Relaxed structures: Pnma NiSi(001) on Fm-3m ScS(100)

3 cells of NiSi(001) on 4 of ScS(100), with [100] along [001]; the film is strained by +4.2% and +1.9% in the plane and −4.3% along its normal. The learned potential PET-MAD placed the film on the substrate, for up to three pairs of terminations. DFT then relaxed up to 6 Å on each side of the interface, with the rest of the substrate held and the rest of the film rigid, and the same atoms of each slab alone.

The interface (30 Ni, 20 S, 20 Sc and 30 Si atoms), relaxed in r2SCAN+rVV10:
100
Lattice="3.6805 3.6805 0 -7.3609 7.3609 0 0 0 38.4" pbc="T T F"
S -1.84 5.516 6.946
S 1.84 5.516 6.946
S -5.521 9.196 6.946
S -1.841 9.196 6.946
Sc 0 3.675 7.251
Sc -3.681 7.355 7.251
Sc 0 7.355 7.251
Sc -3.681 11.036 7.251
Sc -1.839 5.517 9.63
Sc 1.841 5.517 9.63
Sc -5.52 9.197 9.63
Sc -1.839 9.197 9.63
S -0.001 3.676 9.713
S -3.682 7.356 9.713
S -0.001 7.356 9.713
S -3.682 11.037 9.713
Sc 0 0 12.257
S -1.84 1.84 12.257
S 1.84 1.84 12.257
Sc -3.68 3.68 12.257
Sc 0 3.68 12.257
S -5.521 5.521 12.257
S -1.84 5.521 12.257
Sc -3.681 7.361 12.257
Sc 1.82 5.504 14.778
S -0.018 3.666 14.855
Sc -1.848 5.525 14.883
Sc -5.495 5.551 14.877
S -7.36 7.36 14.899
S -3.66 7.385 14.9
S -0.005 7.366 14.899
Sc -5.519 9.198 14.885
S 1.749 5.435 17.292
S 1.804 1.84 17.421
S -1.848 5.485 17.418
S -5.389 5.657 17.475
Sc 3.633 3.692 17.764
Sc 0 7.312 17.776
Sc -3.461 7.581 18.354
Sc -0.188 3.502 18.484
Si 1.66 5.367 19.659
Si -1.145 7.361 20.21
Si -3.707 9.923 20.207
Ni 0.063 1.204 20.303
Ni -2.502 3.771 20.303
Ni -4.941 6.13 20.361
Ni 1.628 3.365 20.816
Ni -0.338 5.333 20.813
Ni -3.094 7.976 21.05
Si -0.573 3.134 21.446
Si -2.922 5.658 21.37
Si -5.411 8.148 21.371
Si -0.646 0.655 22.437
Si -3.053 3.061 22.436
Si -5.518 5.552 22.508
Ni -1.722 6.851 22.907
Ni -4.219 9.347 22.908
Ni 0.694 4.402 22.986
Ni -1.131 2.577 23.637
Ni -3.568 5.018 23.607
Ni -6.051 7.501 23.609
Si 1.255 2.505 24.124
Si -1.204 4.964 24.124
Si -3.658 7.412 24.091
Si 1.332 5.042 25.118
Si -1.122 7.496 25.118
Si -3.575 9.95 25.118
Ni 0.04 1.294 25.603
Ni -2.414 3.748 25.603
Ni -4.868 6.202 25.603
Ni 1.881 3.134 26.297
Ni -0.573 5.588 26.297
Ni -3.027 8.042 26.297
Si -0.508 3.201 26.781
Si -2.961 5.655 26.781
Si -5.415 8.109 26.781
Si -0.578 0.676 27.77
Si -3.032 3.13 27.77
Si -5.486 5.583 27.77
Ni 0.72 4.427 28.26
Ni -1.733 6.88 28.26
Ni -4.187 9.334 28.26
Ni -1.14 2.567 28.962
Ni -3.594 5.021 28.962
Ni -6.048 7.475 28.962
Si 1.209 2.462 29.343
Si -1.244 4.916 29.343
Si -3.698 7.37 29.343
Si 1.314 5.022 30.492
Si -1.14 7.475 30.492
Si -3.594 9.929 30.492
Ni -0.047 1.206 30.855
Ni -2.5 3.659 30.855
Ni -4.954 6.113 30.855
Ni 1.764 3.019 31.491
Ni -0.69 5.472 31.491
Ni -3.143 7.926 31.491
Si -0.489 3.218 31.603
Si -2.943 5.672 31.603
Si -5.396 8.125 31.603

The strained slab of Pnma NiSi(001) alone (30 Ni and 30 Si atoms), relaxed in r2SCAN+rVV10:
60
Lattice="3.6805 3.6805 0 -7.3609 7.3609 0 0 0 25.6" pbc="T T F"
Si -0.861 7.765 6.852
Ni -2.43 3.61 7.427
Si 1.241 5.044 7.404
Ni -5.015 6.196 7.427
Si -3.581 9.869 7.407
Ni -0.07 1.197 7.523
Ni -0.798 5.777 7.942
Ni -2.849 7.828 7.941
Ni 1.819 3.084 8.131
Si -0.465 3.291 8.397
Si -5.337 8.161 8.396
Si -3.043 5.582 8.456
Si -3.12 3.121 9.544
Si -5.505 5.506 9.545
Si -0.614 0.651 9.639
Ni 0.7 4.472 9.98
Ni -1.768 6.858 10.032
Ni -4.155 9.326 9.979
Ni -1.139 2.627 10.665
Ni -3.576 5.05 10.696
Ni -5.999 7.487 10.665
Si 1.268 2.534 11.157
Si -1.19 4.983 11.19
Si -3.643 7.437 11.19
Si 1.345 5.066 12.181
Si -1.109 7.519 12.181
Si -3.562 9.973 12.181
Ni 0.053 1.318 12.666
Ni -2.401 3.771 12.666
Ni -4.855 6.225 12.666
Ni 1.894 3.158 13.359
Ni -0.56 5.611 13.359
Ni -3.014 8.065 13.359
Si -0.495 3.225 13.843
Si -2.948 5.678 13.843
Si -5.402 8.132 13.843
Si -0.565 0.699 14.832
Si -3.019 3.153 14.832
Si -5.473 5.606 14.832
Ni 0.733 4.45 15.322
Ni -1.72 6.904 15.322
Ni -4.174 9.357 15.322
Ni -1.127 2.591 16.025
Ni -3.581 5.044 16.025
Ni -6.035 7.498 16.025
Si 1.222 2.486 16.406
Si -1.231 4.939 16.406
Si -3.685 7.393 16.406
Si 1.327 5.045 17.554
Si -1.127 7.498 17.554
Si -3.58 9.952 17.554
Ni -0.034 1.229 17.917
Ni -2.487 3.683 17.917
Ni -4.941 6.136 17.917
Ni 1.777 3.042 18.553
Ni -0.677 5.495 18.553
Ni -3.13 7.949 18.553
Si -0.476 3.241 18.665
Si -2.93 5.695 18.665
Si -5.383 8.149 18.665
